Tetragonal K2TiBr6 from first principles

K2TiBr6 was modelled from K2GeCl6 (I4/m; itself a constructed crystal) by replacing Cl by Br, then replacing Ge by Ti.

How was it computed?
VASP relaxed the cell in HSE06, with PBE PAW potentials (K_sv, Ti_sv, Br), a 500 eV cutoff, Gaussian smearing of 0.02 eV, 25% exact exchange screened at 0.2 1/Å, and energies, forces and stresses corrected to twice the k-points along each axis by r2SCAN's change. A copy was also relaxed with r2SCAN (VASP) and the machine-learned potential PET-OMat-S+D3(BJ).

Computing times, on virtual CPUs of a shared Intel Xeon server
Method | k-points | One run
HSE06 (VASP) | 2×2×2 | 10 min on 1 CPU
r2SCAN (VASP) | 5×5×5 | 4.7 min on 2 CPUs
LAK (VASP) | 5×5×5 | 4.5 min on 2 CPUs
HSEsol (VASP) | 2×2×2 | 3.5 min on 4 CPUs
PET-OMat-S+D3(BJ) | n/a | under 1 s on 1 CPU
One run is the wall time to compute the 9-atom cell from scratch, at fixed geometry with those k-points, plus any analysis of its bands, orbitals and charges, which differs between methods. Semilocal runs correct the energies, forces and stresses of HSE06 (VASP) and HSEsol (VASP) for a coarse k-mesh, and a single run's time leaves them out.

The formation energy's elemental references include the Br2 molecule. Optical values are for the mean permittivity over polarisations, from direct transitions, broadened by 0.1 eV or more, and lack excitons, local fields and phonons. They have a k-mesh of their own (8×8×8), which can leave them a few per cent off. For HSE06 they come from its own bands, often on a coarser mesh. The onset of absorption is not the band gap. In tests on known crystals, it was typically 23% too low in PBEsol and 8% too low in r2SCAN, but 9% too high with the hybrid HSE06. The HSE06 k-mesh is coarse, which can put its gap about 0.05 eV off.

Where are the atoms?
The crystal is tetragonal, I4/m (No. 87), with a = 7.357 Å, c = 10.859 Å. Its sites are Br 4e (0, 0, 0.2316), 8h (0.191, 0.281, 0); K 4d (0, 1/2, 1/4); Ti 2a (0, 0, 0).

What does the calculation predict?
Property | Method and value
Band gap (eV) | HSE06 gives 2.82, r2SCAN gives 1.87
Formation energy (eV/atom) | HSE06 gives −1.659, r2SCAN gives −1.800, PET-OMat-S+D3(BJ) gives −1.739
Volume per atom (Å³) | HSE06 gives 32.66, r2SCAN gives 31.43, PET-OMat-S+D3(BJ) gives 30.39
Onset of strong absorption (10 per μm), in eV | HSE06 gives 3.06, r2SCAN gives 2.11

In HSE06 the gap is nearly direct; the conduction edge is mainly Ti d. LDA in the program GPAW disagrees on the volume per atom, giving 27.54 Å³. MN12-L in the program VASP has no result, as it failed a test of convergence. The Bethe-Salpeter method HSE06+BSE in the program VASP has no result, as it failed a test of convergence.

What is known of its stability?
At 0 K, PBEsol in the program VASP finds no imaginary vibration at the zone centre.